Relaxed surfaces of Ca5SiP2O12 (P212121)

Miller indices refer to the conventional cell with roughly a = 6.8 Å, b = 10.2 Å, c = 15.6 Å. A slab's termination, or an adsorbate's site, needn't be the most stable one. Unless it was free, the lattice is the bulk crystal's, which may come from another functional.

A (212) slab (80 Ca, 192 O, 32 P and 16 Si atoms), relaxed in r2SCAN with the first 158 atoms held:
320
Lattice="16.7989 0 0 -2.6991 21.0722 0 0 0 29.3888" pbc="T T F"
P 8.061 9.87 11.798
O 11.422 10.958 11.827
O 11.657 20.905 11.773
O 6.676 9.204 11.917
O 7.845 11.402 11.923
Ca 13.541 14.28 11.855
O 0.323 18.315 11.894
O -1.021 15.198 12.073
Ca 0.819 20.684 12.087
O 11.393 0.765 12.236
Ca 11.28 4.837 12.228
O 5.643 0.627 12.279
Si 2.528 9.465 12.319
Ca 14.816 2.108 12.395
O 6.196 5.13 12.365
Ca 4.182 19.641 12.367
O 2.011 16.513 12.547
O 13.06 16.652 12.506
Ca -0.452 8.965 12.576
P 10.138 14.827 12.599
O 5.435 17.764 12.571
O -0.191 6.375 12.709
O 8.88 13.964 12.849
O 4.146 3.35 12.941
Ca 5.555 7.482 12.948
O 9.048 9.476 12.919
O 1.458 10.564 12.905
P 6.807 17.112 12.85
Ca -1.868 18.278 12.921
O 0.231 1.388 13.031
O 10.146 2.929 13.004
O 15.406 4.221 12.962
O 13.031 6.06 13.037
O 11.359 13.976 13
P 1.187 17.724 13.032
O 12.762 3.001 13.147
O 2.842 13.453 13.106
Ca 2.252 6.579 13.196
Ca 13.174 10.397 13.182
P 11.616 20.273 13.18
Si 11.471 2.011 13.301
Ca 9.861 11.785 13.274
Ca 4.137 15.78 13.275
O 10.395 19.344 13.325
O 11.691 8.362 13.449
O 3.508 8.766 13.424
O 10.097 16.138 13.411
O 5.976 20.875 13.409
Ca 8.106 3.989 13.532
Si 5.127 4.548 13.465
O 13.948 12.754 13.525
O 2.113 18.85 13.529
O 12.874 19.418 13.456
O 14.308 8.381 13.607
O 4.737 11.739 13.584
Ca 0.773 14.759 13.626
O 7.806 18.037 13.574
P -0.407 5.175 13.67
O 6.536 15.906 13.788
O 0.978 4.556 13.944
Si 12.982 7.455 13.875
Ca 6.823 13.319 13.931
O 4.271 5.839 13.966
O 3.383 0.621 14.131
Ca 2.099 2.552 14.054
O 10.106 5.627 14.068
P 3.769 12.798 14.149
O 0.218 17.163 14.094
Ca 8.213 20.236 14.103
O 14.348 0.389 14.165
Ca 11.893 17.374 14.324
Ca 5.402 1.665 14.354
O 7.423 7.09 14.448
O 15.218 10.868 14.541
O -0.48 13.089 14.508
Ca 9.637 8.042 14.571
P 14.947 12.393 14.642
O -1.082 19.7 14.63
P 8.061 0.237 14.747
O 6.038 3.907 14.668
O 11.657 11.272 14.722
O 11.422 1.325 14.776
Ca 13.541 4.647 14.805
O 0.323 8.682 14.843
O 4.632 13.925 14.761
O 7.845 1.769 14.872
O 3.977 20.643 14.867
O 15.778 5.565 15.022
Ca 0.819 11.051 15.036
O 2.944 12.066 15.229
O 8.694 12.204 15.185
Ca 8.58 16.276 15.178
Ca 4.182 10.008 15.317
Ca 12.117 13.547 15.345
O 3.497 16.569 15.314
Si -0.172 20.904 15.269
P 10.138 5.194 15.548
O 2.011 6.88 15.497
O 13.06 7.019 15.455
O 5.435 8.131 15.521
Ca 13.648 20.404 15.526
O 13.909 17.814 15.658
O 8.88 4.331 15.799
P 6.807 7.479 15.799
O 1.458 0.93 15.854
O 11.359 4.343 15.949
Ca 14.931 8.644 15.87
O 1.447 14.789 15.89
O 12.706 15.661 15.911
Ca 2.856 18.921 15.898
O 6.349 20.915 15.868
P 1.187 8.091 15.982
O 14.331 12.827 15.98
O 7.447 14.368 15.953
O 10.332 17.499 15.986
Ca 13.174 0.764 16.131
O 2.842 3.82 16.056
P 11.616 10.64 16.13
O 10.063 14.44 16.096
Ca -0.447 18.018 16.146
Ca 9.861 2.152 16.224
Ca 4.137 6.147 16.225
O 10.395 9.71 16.274
Si 8.772 13.45 16.25
O 10.097 6.505 16.361
O 12.874 9.785 16.405
O 5.976 11.242 16.358
Si 2.428 15.987 16.414
O 8.992 19.801 16.398
O 0.809 20.205 16.374
O 4.737 2.105 16.533
O 13.948 3.121 16.475
O 7.806 8.404 16.523
O 2.113 9.217 16.479
Ca 5.407 15.428 16.481
Ca 0.773 5.126 16.576
P 13.693 16.614 16.619
O 11.608 19.821 16.557
O 6.536 6.273 16.737
Si 10.283 18.894 16.824
Ca 6.823 3.686 16.881
O -1.721 15.995 16.893
O 1.572 17.278 16.915
O 0.218 7.53 17.043
Ca -0.6 13.992 17.003
O 7.406 17.066 17.017
P 3.769 3.165 17.098
Ca 8.213 10.603 17.052
O 11.649 11.828 17.114
O 0.684 12.06 17.08
Ca 11.893 7.741 17.273
Ca 2.703 13.104 17.303
O 4.724 18.529 17.397
O 15.218 1.235 17.49
O 16.319 3.456 17.458
Ca 6.938 19.481 17.521
P 14.947 2.76 17.592
O 3.338 15.346 17.617
O 3.21 19.744 7.972
O 12.958 3.902 8.293
O 10.026 5.423 8.51
O 9.226 19.938 8.567
O 14.741 9.377 8.666
Ca 5.126 20.287 8.724
Ca 12.165 5.965 8.761
O 6.893 18.733 8.843
O 3.121 6.93 8.885
O 1.891 17.57 9.034
Si 2.611 19.034 9.275
O 11.868 10.5 9.382
Ca 11.335 14.479 9.42
P 7.959 19.73 9.375
O 9.938 0.047 9.497
O 4.666 4.957 9.516
Ca 14.16 11.505 9.467
O 6.285 14.661 9.48
P 12.833 3.358 9.711
O 7.984 6.336 9.688
O -0.163 15.684 9.747
Ca -0.192 18.062 9.737
Ca 6.825 8.117 9.78
P 9.398 5.699 9.861
O 11.493 2.667 10.015
P 3.92 6.222 9.972
Ca 1.177 7.136 9.961
P 14.553 8.676 9.987
O 10.049 12.592 10.028
Ca 5.727 17.087 10.018
O 13.311 7.736 10.093
O 12.938 15.727 10.068
O 1.454 19.881 10.068
O 13.931 2.392 10.183
O 4.166 12.901 10.179
Ca 2.191 15.808 10.225
O 3.985 18.744 10.241
Ca 12.467 0.455 10.31
O 5.497 2.28 10.313
Si 11.378 11.699 10.345
O 12.588 12.84 10.282
O -1.411 13.456 10.273
Ca 6.746 4.366 10.383
O 15.767 7.745 10.359
O 8.615 9.409 10.438
Ca 13.211 19.963 10.414
O 7.394 0.564 10.5
Si 5.168 14.14 10.531
O 16.612 1.18 10.568
O 12.904 4.71 10.56
O 10.407 6.61 10.635
O 4.939 7.193 10.627
O 14.348 18.019 10.608
O 9.128 4.448 10.739
Ca 8.08 13.78 10.662
O 11.755 18.132 10.659
Ca 3.535 3.289 10.779
P -0.479 14.579 10.762
O 8.395 19.355 10.809
Si 12.99 17.1 10.917
O 2.838 5.709 11.015
Ca 11.072 8.83 11.001
O 4.292 15.459 10.965
Ca 9.547 1.722 11.053
O 14.519 9.792 11.1
O 0.925 13.974 11.136
O 10.08 15.254 11.108
P 6.422 1.479 11.237
O 3.384 10.239 11.184
Ca 2.272 12.217 11.227
O 2.18 1.669 11.525
Ca 14.542 5.978 11.474
Ca 5.345 11.326 11.462
O 7.431 16.641 11.529
Ca 9.664 17.767 11.613
P 0.817 0.927 11.682
O 1.575 8.279 11.72
O -1.567 20.476 11.69
O 6.055 13.534 11.792
O 7.317 2.53 11.941
O -1.081 10.038 17.49
O 4.677 4.269 17.67
P 5.369 11.692 17.702
O 8.788 12.796 17.742
O 5.115 13.241 17.721
O -2.353 20.108 17.688
O 11.771 1.536 17.775
O 3.995 10.993 17.837
Ca 10.856 15.934 17.774
Ca 0.897 1.422 17.87
O 13.074 17.095 17.949
Ca 4.055 0.343 18.135
Ca 8.61 6.601 18.074
O 2.954 2.425 18.174
O 8.64 2.652 18.192
Si -0.097 11.137 18.204
O 3.546 6.9 18.328
O 13.722 14.336 18.391
O 10.4 18.464 18.421
O 2.741 19.693 18.399
Ca 11.981 3.867 18.523
Ca 13.619 10.783 18.456
P 7.451 16.611 18.502
O 1.318 5.269 18.74
O 12.841 5.948 18.656
O 13.96 8.176 18.675
O -0.762 18.367 18.699
P 4.145 19.065 18.727
Ca 12.286 19.95 18.695
O 10.259 7.815 18.83
Ca 2.773 9.227 18.773
O 6.363 11.427 18.825
O 6.169 15.749 18.797
O 8.64 15.696 18.787
Ca 7.171 13.608 18.892
O 14.409 3.192 18.963
O 7.334 4.829 18.953
O -1.115 12.105 19.027
O 0.103 15.265 19.004
P -1.571 19.67 18.972
Ca -0.373 8.308 19.108
Ca 10.633 12.04 19.128
Ca 1.445 17.714 19.127
P 11.746 0.885 19.186
O 0.882 10.279 19.157
O 9.152 10.301 19.155
O -0.601 20.847 19.238
O 7.9 20.864 19.212
O 9.927 4.822 19.293
Ca -2.007 16.252 19.286
O 5.089 20.141 19.281
Si 8.594 3.851 19.396
Si 2.415 6.296 19.443
O 11.684 10.012 19.362
O 7.453 17.894 19.354
O 13.015 0.065 19.515
Ca 5.175 5.564 19.456
P 13.735 6.889 19.519
O 11.421 14.403 19.453
O 2.163 13.821 19.57
P 12.903 14.037 19.646
Ca -0.519 4.525 19.652
O 15.173 6.327 19.722
Si 10.27 9.249 19.708
Ca 3.926 15.595 19.684
O 3.813 17.901 19.677
Ca 8.791 1.086 19.948
O 1.61 7.623 19.912
O 12.975 12.53 20.016
Ca 9.145 19.124 20.02
O 14.167 19.442 20.036
P 1.082 14.757 20.132
O 11.367 1.986 20.151
O 3.326 5.521 20.516
O 1.851 16.043 20.585
O 8.357 3.038 20.748
Ca 10.85 6.683 20.734
O 13.655 14.818 20.776
O 13.058 7.087 20.855
Ca -1.587 13.019 20.906
O 10.115 8.65 21.194
O 0.249 14.159 21.254

A (111) slab (40 Ca, 96 O, 16 P and 8 Si atoms), relaxed in r2SCAN with the first 69 atoms held:
160
Lattice="12.1176 0 0 3.7418 16.3769 0 0 0 27.3022" pbc="T T F"
Ca 8.882 4.348 11.539
O 8.351 6.649 11.471
Si 4.246 7.057 11.641
O 7.004 11.575 11.599
P 2.371 1.81 11.683
O 7.484 14.15 11.719
O 2.715 6.53 11.803
Ca 5.42 9.846 11.845
Ca 13.8 12.27 11.84
O 11.055 3.343 11.943
O 6.244 1.579 12.009
O 14.236 9.899 11.958
O 4.189 12.178 11.955
O 3.197 3.042 12.103
Ca 10.547 7.418 12.071
Si 8.093 12.686 12.115
Ca 5.311 3.708 12.709
O 12.549 8.245 12.737
P 11.409 14.846 12.7
O 9.529 9.491 12.771
Ca 10.353 1.256 12.947
O 1.537 1.37 12.895
Ca 5.7 15.357 12.913
O 12.973 4.636 13.026
O 4.76 7.874 12.966
O 15.313 15.435 12.951
O 11.979 13.464 13.072
P 11.528 4.12 13.193
Ca 6.812 6.754 13.221
P 13.402 9.457 13.17
O 12.43 15.903 13.181
O 7.402 4.548 13.266
O 10.551 5.294 13.393
O 10.055 15.189 13.357
P 4.245 12.198 13.497
O 12.576 10.671 13.639
Ca 10.461 11.571 13.603
O 7.132 9.186 13.697
O 8.371 12.573 13.715
Ca 1.844 6.59 13.914
P 8.656 9.06 13.959
O 4.718 10.799 13.955
O 14.918 12.486 13.956
O 5.222 13.227 14.097
O 8.769 2.424 14.247
O 8.948 7.572 14.241
O 3.793 4.817 14.331
O 11.584 3.114 14.361
O 2.135 8.986 14.379
Ca 1.973 3.111 14.509
Ca 13.929 14.554 14.531
Si 7.68 3.607 14.565
Ca 7.425 0.608 14.939
O 6.262 2.834 14.857
Ca 6.89 11.309 14.91
O 6.825 15.517 14.911
O 8.975 9.999 15.142
O 5.718 6.322 15.222
Ca 4.606 8.715 15.163
Ca 8.961 14.234 15.167
P 4.364 5.637 15.504
Ca 14.02 11.136 15.632
O 9.896 0.312 15.714
Ca 10.073 6.166 15.669
O 12.578 6.25 15.691
O 3.056 1.578 15.78
O 8.289 4.474 15.809
O 3.343 6.756 15.816
O 10.487 12.365 15.934
O 11.168 6.227 7.709
Ca 10.998 8.218 8.328
O 12.314 12.134 8.267
O 12.833 9.606 8.806
O 10.501 10.559 8.926
Si 11.457 5.54 9.129
O 7.411 6.758 9.109
P 12.03 10.881 9.082
O 12.711 4.488 9.162
Ca 5.917 5.287 9.461
O 6.807 0.883 9.684
O 10.206 4.666 9.731
Ca 11.528 2.678 9.86
O 9.379 8.188 9.878
Ca 10.963 13.103 9.908
Ca 12.723 16.228 10.126
O 11.907 6.825 10.162
P 8.02 7.548 10.246
O 6.676 3.409 10.36
O 4.181 8.08 10.385
O 1.524 2.285 10.506
Ca 13.873 8.203 10.459
Ca 8.882 10.271 10.617
O 12.169 11.33 10.576
Ca 5.654 13.186 10.568
O 7.144 8.73 10.701
O 10.987 0.478 10.763
P 7.058 1.955 10.755
O 14.016 14.364 10.796
O 4.589 14.962 10.807
Ca 1.835 4.616 10.958
O 8.586 1.961 11.053
O 11.136 14.948 11.163
O 3.262 0.612 11.327
O 9.491 12.352 11.349
Si 15.222 15.36 11.311
Ca 8.936 16.04 11.413
O 5.246 5.759 11.455
O 13.081 13.144 16.048
O 11.088 14.933 15.963
P 3.404 0.089 16.078
O 4.929 0.08 16.327
Ca 9.912 2.711 16.334
O 7.56 13.137 16.539
Si 11.552 13.45 16.493
O 15.383 15.073 16.547
O 1.429 3.776 16.576
O 5.735 10.421 16.633
Ca 5.201 2.503 16.729
O 4.633 4.715 16.706
O 3.252 9.58 16.78
Ca 5.26 13.845 16.836
O 11.037 4.521 16.933
Si 12.59 5.08 16.864
P 14.444 16.233 16.973
O 7.608 1.588 17.094
Ca 10.131 10.286 17.139
O 3.68 12.152 17.13
O 10.5 7.998 17.236
Ca 6.851 5.347 17.27
O 12.548 10.344 17.273
O 6.269 16.103 17.287
O 11.494 1.109 17.416
Ca 1.427 1.801 17.545
Ca 13.549 7.907 17.459
Si 4.279 10.634 17.491
O 8.718 6.394 17.719
P 7.897 13.099 18.079
O 11.629 13.6 18.122
O 13.522 15.707 18.071
Ca 14.045 13.328 18.164
Ca 11.059 15.834 18.162
O 12.805 5.772 18.303
P 9.419 7.669 18.313
O 6.514 3.387 18.4
O 8.445 8.85 18.379
O 8.619 11.739 18.387
P 7.685 2.367 18.495
O 8.89 14.174 18.529
O 9.021 3.12 18.569
O 6.524 13.078 18.739
Ca 6.79 10.348 18.779
P 12.582 10.371 18.866
Ca 10.542 5.136 19.014
O 4.669 10.388 19.008
O 11.063 10.482 19.24
O 13.219 9.087 19.32
O 13.229 11.664 19.382
O 7.439 1.291 19.533
O 10 7.21 19.634
Ca 10.461 12.525 19.581
